Relaxed crystal structures

Ca3SiO (Pm-3m), relaxed in r2SCAN+rVV10:
{"group": "Pm-3m", "cell": {"a": 4.682}, "sites": [["Si", "1a", 0, 0, 0], ["O", "1b", 0.5, 0.5, 0.5], ["Ca", "3c", 0, 0.5, 0.5]]}
